Relaxed crystal structures

LiMgGa (P-62m), relaxed in PBEsol:
{"group": "P-62m", "cell": {"a": 7.75, "c": 3.031}, "sites": [["Mg", "3g", 0.6327, 0, 0.5], ["Li", "3f", 0.2924, 0, 0], ["Ga", "2c", "1/3", "2/3", 0], ["Ga", "1b", 0, 0, 0.5]]}

LiMgCd (I4mm), relaxed in r2SCAN:
{"group": "I4mm", "cell": {"a": 3.446, "c": 9.749}, "sites": [["Cd", "2a", 0, 0, 0], ["Li", "2a", 0, 0, 0.3519], ["Mg", "2a", 0, 0, 0.6788]]}

MgAgCd (I4mm), relaxed in PBEsol:
{"group": "I4mm", "cell": {"a": 3.455, "c": 9.303}, "sites": [["Cd", "2a", 0, 0, 0], ["Ag", "2a", 0, 0, 0.333], ["Mg", "2a", 0, 0, 0.6772]]}

LiMgCd (Cmcm), relaxed in r2SCAN:
{"group": "Cmcm", "cell": {"a": 4.774, "b": 10.195, "c": 4.788}, "sites": [["Li", "4c", 0, 0.0747, 0.25], ["Mg", "4c", 0, 0.7457, 0.25], ["Cd", "4c", 0, 0.4204, 0.25]]}

LiMgAg (I4mm), relaxed in PBEsol:
{"group": "I4mm", "cell": {"a": 3.326, "c": 9.303}, "sites": [["Ag", "2a", 0, 0, 0], ["Li", "2a", 0, 0, 0.3555], ["Mg", "2a", 0, 0, 0.6711]]}

LiMgIn (I4mm), relaxed in r2SCAN:
{"group": "I4mm", "cell": {"a": 3.656, "c": 9.215}, "sites": [["In", "2a", 0, 0, 0], ["Li", "2a", 0, 0, 0.3415], ["Mg", "2a", 0, 0, 0.6738]]}

MgAgZn (Imma), relaxed in PBEsol:
{"group": "Imma", "cell": {"a": 5.113, "b": 5.432, "c": 7.385}, "sites": [["Mg", "4e", 0, 0.25, 0.6234], ["Ag", "4a", 0, 0, 0], ["Zn", "4c", 0.25, 0.25, 0.25]]}

MgAuCd (I4mm), relaxed in PBEsol:
{"group": "I4mm", "cell": {"a": 3.501, "c": 8.98}, "sites": [["Cd", "2a", 0, 0, 0], ["Au", "2a", 0, 0, 0.3286], ["Mg", "2a", 0, 0, 0.678]]}

LiMgIn (Pnma), relaxed in r2SCAN:
{"group": "Pnma", "cell": {"a": 5.605, "b": 4.85, "c": 9.089}, "sites": [["Li", "4c", 0.1617, 0.25, 0.0074], ["Mg", "4c", 0.1256, 0.25, 0.6629], ["In", "4c", 0.2031, 0.25, 0.3363]]}
